Relaxed point defects in Sr4Ti3O10 (I4/mmm)

Each is one defect in a periodic cell, named by the atoms that it adds and removes. Nearby atoms may have rearranged, and its site needn't be the most stable one. Unless it was free, the lattice is the bulk crystal's, which may come from another functional.

As in place of one O atom (AsO49Sr20Ti15, charge -1), loosely relaxed in r2SCAN:
85
Lattice="7.8094 3.9047 0 3.9047 -7.8094 0 1.9524 1.9524 -14.0727" pbc="T T T"
O 5.858 -5.846 -12.214
Sr 7.828 -3.893 -12.16
O 9.718 -1.953 -12.152
O 5.855 -1.909 -12.153
Sr 3.917 -0.019 -12.167
Sr 11.706 0.017 -12.167
O 5.907 1.956 -12.153
Sr 7.796 3.889 -12.167
Sr 7.815 0 -12.144
O 9.766 1.903 -12.149
Ti 5.858 -5.862 -10.274
O 5.863 -3.881 -10.299
O 11.691 -1.949 -10.306
O 3.927 1.945 -10.307
O 9.757 3.883 -10.308
O 9.761 -3.906 -10.186
O 3.905 -1.951 -10.189
Ti 5.876 -1.988 -10.162
O 7.808 -1.945 -10.199
Ti 9.798 -1.935 -10.162
O 5.869 0.002 -10.203
O 9.755 -0.003 -10.198
Ti 5.824 1.931 -10.164
O 7.812 1.945 -10.2
Ti 9.746 1.983 -10.166
Sr 3.815 -3.817 -8.369
Sr 7.898 -3.813 -8.369
Sr 3.998 -0.086 -8.37
Sr 7.812 0 -8.413
Sr 7.726 3.809 -8.372
O 5.885 -1.951 -8.205
O 9.766 -1.922 -8.206
O 5.857 1.921 -8.208
O 9.737 1.958 -8.205
As 5.863 -5.853 -7.915
O 7.81 -0.006 -5.898
O 3.811 -3.772 -5.835
O 7.941 -3.809 -5.834
O 4.003 -0.132 -5.834
O 7.677 3.807 -5.838
Sr 5.871 -1.998 -5.71
Sr 9.804 -1.934 -5.711
Sr 5.81 1.937 -5.713
Sr 9.753 1.996 -5.712
Sr 5.857 -5.852 -5.28
O 3.86 -5.853 -3.884
Ti 3.869 -3.866 -3.918
O 5.863 -3.858 -3.879
Ti 7.85 -3.865 -3.918
O 7.841 -1.936 -3.868
O 1.951 -0.046 -3.885
Ti 3.943 -0.036 -3.918
O 5.876 -0.03 -3.873
Ti 7.81 0.001 -3.946
O 9.747 0.032 -3.879
O 3.953 1.949 -3.888
O 7.779 1.937 -3.878
Ti 7.774 3.869 -3.932
O 9.766 -3.904 -3.797
O 3.906 -1.95 -3.798
O 7.822 0 -1.95
O 7.833 3.893 -1.955
Sr 5.867 -5.851 -1.872
O 3.887 -3.918 -1.949
O 7.788 -3.909 -1.948
Sr 5.869 -1.96 -1.921
Sr 1.948 -1.95 -1.926
Sr 9.768 -1.934 -1.926
O 3.92 0.029 -1.949
Sr 5.846 1.937 -1.926
O 3.908 -5.854 -0.024
O 7.808 -5.854 -0.008
O 1.954 -3.905 -0.004
Ti 3.908 -3.904 -0.005
O 5.849 -3.908 -0.027
Ti 7.815 -3.898 -0.006
O 9.758 -3.908 -0.027
O 7.811 -1.959 -0.025
O 3.907 -1.945 -0.035
O 1.965 0.004 -0.018
Ti 3.91 -0.006 -0.006
O 5.867 0.002 -0.024
Ti 7.809 0.001 -0.015
O 7.815 1.947 -0.008
Ti 7.811 3.901 -0.038

As in place of one O atom (AsO49Sr20Ti15, charge +1), loosely relaxed in r2SCAN:
85
Lattice="7.8094 3.9047 0 3.9047 -7.8094 0 1.9524 1.9524 -14.0727" pbc="T T T"
O 11.733 -1.946 -13.959
O 7.783 1.94 -13.975
O 5.855 3.903 -14.045
O 9.739 3.907 -14.022
Sr 7.826 -3.845 -12.213
Sr 3.924 -0.065 -12.208
Sr 7.798 -0.006 -12.18
Sr 11.656 0.061 -12.229
O 2.262 1.971 -12.184
Sr 7.721 3.834 -12.209
O 5.871 -1.896 -12.139
O 9.697 -1.927 -12.128
O 9.784 1.879 -12.137
O 5.601 1.957 -12.065
Ti 5.741 -5.88 -10.429
O 5.786 -3.89 -10.329
O 11.689 -1.956 -10.33
O 7.747 1.935 -10.271
O 9.67 3.892 -10.338
O 9.679 -3.906 -10.173
O 3.879 -1.953 -10.19
Ti 5.874 -2.01 -10.187
O 7.789 -1.898 -10.177
Ti 9.747 -1.927 -10.205
O 5.755 0.026 -10.162
O 9.735 0.004 -10.191
Ti 9.788 1.968 -10.197
Ti 5.904 1.926 -10.098
O 3.589 1.959 -9.516
Sr 3.858 -3.872 -8.408
Sr 7.84 0.021 -8.386
Sr 7.801 3.852 -8.404
Sr 7.987 -3.628 -8.301
Sr 4.065 -0.264 -8.309
O 5.889 -2.001 -8.211
O 9.857 -1.9 -8.21
O 6.02 1.955 -8.173
O 9.719 1.953 -8.231
As 6.262 -5.838 -8.029
O 3.896 -3.89 -5.863
O 7.83 -0.053 -5.895
O 7.816 3.95 -5.88
O 7.926 -3.746 -5.825
O 3.989 -0.169 -5.83
Sr 5.874 -2.008 -5.693
Sr 9.808 -1.914 -5.697
Sr 5.801 1.937 -5.723
Sr 9.767 1.978 -5.716
Sr 5.811 -5.864 -5.383
Ti 7.796 -0.004 -3.973
O 7.809 1.953 -3.964
Ti 7.777 3.878 -3.963
Ti 3.877 -3.88 -3.921
O 5.883 -3.891 -3.866
Ti 7.843 -3.87 -3.942
O 9.782 -3.924 -3.887
Ti 3.928 -0.028 -3.935
O 5.884 -0.007 -3.903
O 9.763 0.019 -3.884
O 3.921 1.948 -3.943
O 3.882 -5.857 -3.84
O 3.914 -1.969 -3.823
O 7.836 -1.934 -3.806
O 1.964 -0.024 -3.849
Sr 1.936 -1.963 -1.959
Sr 5.831 1.93 -1.955
O 7.745 3.856 -1.957
Sr 5.866 -5.845 -1.913
O 7.879 -3.953 -1.932
O 3.898 -3.911 -1.942
Sr 5.852 -1.947 -1.932
Sr 9.756 -1.93 -1.948
O 3.995 0.026 -1.945
O 7.776 0.069 -1.934
O 1.955 -0.005 -0.178
O 7.807 -1.956 -0.059
Ti 7.8 3.896 -0.095
O 3.902 -5.86 -0.009
Ti 3.897 -3.904 -0.033
O 5.86 -3.91 -0.035
Ti 7.811 -3.893 -0.035
O 3.899 -1.944 -0.013
Ti 3.852 -0.011 -0.024
Ti 7.776 0.014 -0.032
O 9.757 0.002 -0.008

As in place of one O atom (AsO49Sr20Ti15, charge +3), loosely relaxed in r2SCAN:
85
Lattice="7.8094 3.9047 0 3.9047 -7.8094 0 1.9524 1.9524 -14.0727" pbc="T T T"
O 5.842 3.876 -14.065
O 11.719 -1.965 -13.967
O 7.78 1.92 -13.975
O 5.855 -0.031 -13.948
O 9.728 3.908 -13.945
Sr 7.868 -3.837 -12.25
Sr 11.665 0.038 -12.279
Sr 7.679 3.791 -12.263
O 6.101 -5.63 -12.184
Sr 3.937 -0.086 -12.249
Sr 7.793 -0.019 -12.213
O 9.69 -1.936 -12.129
O 9.793 1.861 -12.123
O 5.851 -2.175 -12.037
O 5.599 1.96 -12.026
Ti 5.695 -6.035 -10.511
O 11.694 -2.008 -10.392
Ti 9.734 -1.927 -10.258
O 7.751 1.938 -10.269
Ti 9.763 1.894 -10.253
O 9.749 3.862 -10.348
O 9.711 -3.912 -10.158
O 7.79 -1.962 -10.154
O 5.755 -0.032 -10.196
O 9.696 -0.017 -10.18
O 3.906 -2.076 -10.144
Ti 5.859 -1.892 -10.112
Ti 5.885 1.984 -10.112
O 5.822 -4.18 -9.56
O 3.671 1.917 -9.561
Sr 7.793 0.067 -8.359
Sr 7.805 3.84 -8.392
As 6.297 -5.443 -8.297
Sr 3.65 -3.819 -8.313
Sr 3.973 -0.255 -8.315
Sr 8.169 -3.464 -8.226
O 9.951 -1.882 -8.216
O 5.91 -1.84 -8.156
O 6.019 1.962 -8.176
O 9.72 2 -8.231
O 3.943 -3.95 -5.868
O 7.86 -0.056 -5.898
O 3.82 0.051 -5.892
O 7.861 3.978 -5.889
O 7.896 -3.785 -5.821
Sr 5.883 -1.991 -5.682
Sr 9.837 -1.908 -5.655
Sr 5.81 1.948 -5.713
Sr 9.736 1.992 -5.7
Sr 5.829 -5.873 -5.439
O 3.905 -1.943 -3.956
Ti 3.912 -0.014 -3.955
O 5.854 -0.001 -3.964
Ti 7.802 0 -4.001
O 7.802 1.954 -3.984
Ti 7.788 3.883 -3.966
Ti 3.9 -3.88 -3.923
O 5.878 -3.891 -3.864
Ti 7.84 -3.871 -3.94
O 9.782 -3.898 -3.901
O 9.767 0.018 -3.884
O 3.912 1.959 -3.878
O 3.905 -5.848 -3.81
O 7.817 -1.926 -3.814
O 1.952 -0.009 -3.822
Sr 1.944 -1.971 -1.977
Sr 9.757 -1.931 -1.969
Sr 5.824 1.923 -1.978
O 7.733 3.79 -1.964
Sr 5.872 -5.856 -1.933
O 7.869 -3.927 -1.931
O 3.905 -3.804 -1.942
Sr 5.86 -1.953 -1.946
O 3.98 -0.063 -1.936
O 7.756 0.089 -1.937
O 3.889 -5.865 -0.141
Ti 7.823 -3.899 -0.07
O 1.943 -0.045 -0.141
Ti 7.781 0.009 -0.065
Ti 7.797 3.88 -0.13
Ti 3.909 -3.942 -0.05
O 5.852 -3.918 -0.012
O 7.808 -1.958 -0.043
Ti 3.855 -0.045 -0.048
O 9.754 0.004 -0.007

As in place of one O atom (AsO49Sr20Ti15, atomic moments summing to 0.6 μB), loosely relaxed in r2SCAN:
85
Lattice="7.8094 3.9047 0 3.9047 -7.8094 0 1.9524 1.9524 -14.0727" pbc="T T T"
O 9.76 -3.903 -14.065
O 11.722 -1.947 -14.054
O 9.751 3.906 -14.06
O 7.799 1.95 -14.031
O 5.97 -5.845 -12.204
Sr 7.832 -3.886 -12.176
Sr 3.919 -0.028 -12.181
Sr 7.802 0.005 -12.153
Sr 11.681 0.043 -12.194
Sr 7.757 3.86 -12.186
O 5.857 -1.904 -12.148
O 9.733 -1.945 -12.137
O 5.762 1.949 -12.121
O 9.78 1.897 -12.143
Ti 5.812 -5.863 -10.373
O 5.832 -3.885 -10.309
O 11.709 -1.947 -10.292
O 9.714 3.886 -10.315
O 9.75 -3.906 -10.183
Ti 5.866 -1.992 -10.175
O 3.893 -1.943 -10.189
O 7.807 -1.942 -10.198
Ti 9.774 -1.932 -10.175
O 5.842 0.002 -10.188
O 9.749 -0.006 -10.195
O 7.785 1.934 -10.232
Ti 9.741 1.98 -10.184
O 3.855 1.95 -10.057
Ti 5.818 1.926 -10.141
Sr 3.824 -3.818 -8.396
Sr 7.927 -3.755 -8.359
Sr 4.017 -0.139 -8.36
Sr 7.81 0.009 -8.404
Sr 7.742 3.808 -8.401
O 5.88 -1.967 -8.212
O 9.799 -1.919 -8.206
O 5.932 1.928 -8.192
O 9.734 1.951 -8.217
As 5.942 -5.85 -7.914
O 7.818 -0.026 -5.89
O 7.73 3.872 -5.859
O 3.845 -3.833 -5.848
O 7.931 -3.798 -5.831
O 4.004 -0.134 -5.834
Sr 5.873 -2.003 -5.708
Sr 9.8 -1.931 -5.707
Sr 5.816 1.943 -5.718
Sr 9.77 1.985 -5.715
Sr 5.861 -5.849 -5.283
Ti 7.81 0.002 -3.957
Ti 7.78 3.873 -3.954
O 3.869 -5.854 -3.866
Ti 3.877 -3.873 -3.917
O 5.871 -3.863 -3.868
Ti 7.856 -3.863 -3.924
O 1.956 -0.043 -3.877
Ti 3.947 -0.037 -3.927
O 5.881 -0.023 -3.877
O 9.754 0.029 -3.875
O 3.95 1.948 -3.893
O 7.789 1.945 -3.912
O 9.774 -3.909 -3.82
O 3.91 -1.957 -3.81
O 7.844 -1.935 -3.843
O 7.811 3.882 -1.961
Sr 5.876 -5.845 -1.879
O 3.895 -3.918 -1.945
O 7.815 -3.923 -1.938
Sr 1.951 -1.957 -1.939
Sr 5.868 -1.956 -1.922
Sr 9.762 -1.926 -1.931
O 3.942 0.023 -1.944
O 7.8 0.028 -1.937
Sr 5.837 1.931 -1.934
O 1.956 0.001 -0.079
Ti 7.807 3.899 -0.092
O 3.902 -5.857 -0.016
O 1.95 -3.9 -0.005
Ti 3.908 -3.904 -0.012
O 5.854 -3.91 -0.016
Ti 7.816 -3.895 -0.012
O 7.806 -1.955 -0.033
O 3.904 -1.946 -0.028
Ti 3.891 -0.01 -0.016
Ti 7.802 0.01 -0.02

As in place of one O atom (AsO49Sr20Ti15, charge +2, atomic moments summing to 0.6 μB), loosely relaxed in r2SCAN:
85
Lattice="7.8094 3.9047 0 3.9047 -7.8094 0 1.9524 1.9524 -14.0727" pbc="T T T"
O 7.815 -1.972 -14.063
O 11.722 -1.97 -14.026
O 5.87 -0.036 -13.955
O 7.81 1.932 -14.025
O 9.76 3.911 -13.938
O 5.955 -5.582 -12.193
Sr 7.875 -3.867 -12.22
Sr 3.95 -0.078 -12.224
Sr 7.806 -0.016 -12.195
Sr 11.659 0.018 -12.242
Sr 7.716 3.83 -12.237
O 5.854 -2.211 -12.057
O 9.732 -1.941 -12.117
O 9.795 1.869 -12.125
O 5.795 1.971 -12.109
Ti 5.824 -5.997 -10.462
O 11.74 -1.98 -10.312
O 5.867 -0.054 -10.26
O 9.772 3.877 -10.333
O 9.792 -3.916 -10.181
O 3.924 -2.05 -10.157
O 7.802 -2.048 -10.157
Ti 9.782 -1.931 -10.209
O 9.703 -0.016 -10.17
O 7.799 1.933 -10.232
Ti 9.711 1.919 -10.244
Ti 5.802 1.979 -10.176
Ti 5.859 -1.892 -10.104
O 3.884 1.897 -10.131
O 5.859 -4.225 -9.485
Sr 3.949 -0.078 -8.395
Sr 7.775 0.04 -8.382
Sr 7.779 3.817 -8.415
Sr 8.129 -3.674 -8.288
Sr 11.385 0.186 -8.297
O 9.861 -1.914 -8.203
O 5.871 -1.796 -8.172
O 5.904 1.925 -8.208
O 9.716 2.046 -8.215
As 5.895 -5.38 -8.063
O 3.838 0.04 -5.886
O 7.853 -0.043 -5.899
O 7.846 3.965 -5.882
O 3.827 -3.884 -5.84
O 7.937 -3.814 -5.83
Sr 5.86 -2.007 -5.712
Sr 9.818 -1.919 -5.674
Sr 5.804 1.938 -5.711
Sr 9.742 1.996 -5.695
Sr 5.834 -5.892 -5.343
O 5.859 -0.012 -3.954
Ti 7.802 0 -3.992
O 7.788 1.951 -3.982
Ti 7.777 3.874 -3.955
Ti 3.876 -3.88 -3.918
O 5.874 -3.888 -3.894
Ti 7.833 -3.872 -3.938
O 9.782 -3.901 -3.869
O 3.912 -1.941 -3.925
Ti 3.918 -0.028 -3.941
O 3.926 1.956 -3.862
O 3.897 -5.849 -3.804
O 7.818 -1.932 -3.835
O 1.955 -0.03 -3.818
O 9.753 0.016 -3.843
Sr 1.95 -1.968 -1.953
Sr 9.749 -1.933 -1.956
Sr 5.821 1.926 -1.959
O 7.773 3.776 -1.962
Sr 5.873 -5.855 -1.911
O 7.833 -3.915 -1.933
O 3.925 -3.804 -1.939
Sr 5.856 -1.959 -1.939
O 3.968 -0.056 -1.938
O 7.771 0.088 -1.938
O 3.909 -5.869 -0.178
O 1.958 -0.034 -0.071
Ti 7.785 0.012 -0.055
Ti 7.794 3.888 -0.118
O 1.96 -3.909 -0.009
Ti 3.904 -3.947 -0.028
Ti 7.811 -3.897 -0.048
O 7.82 -1.956 -0.039
Ti 3.88 -0.037 -0.03
O 3.901 1.932 -0.007
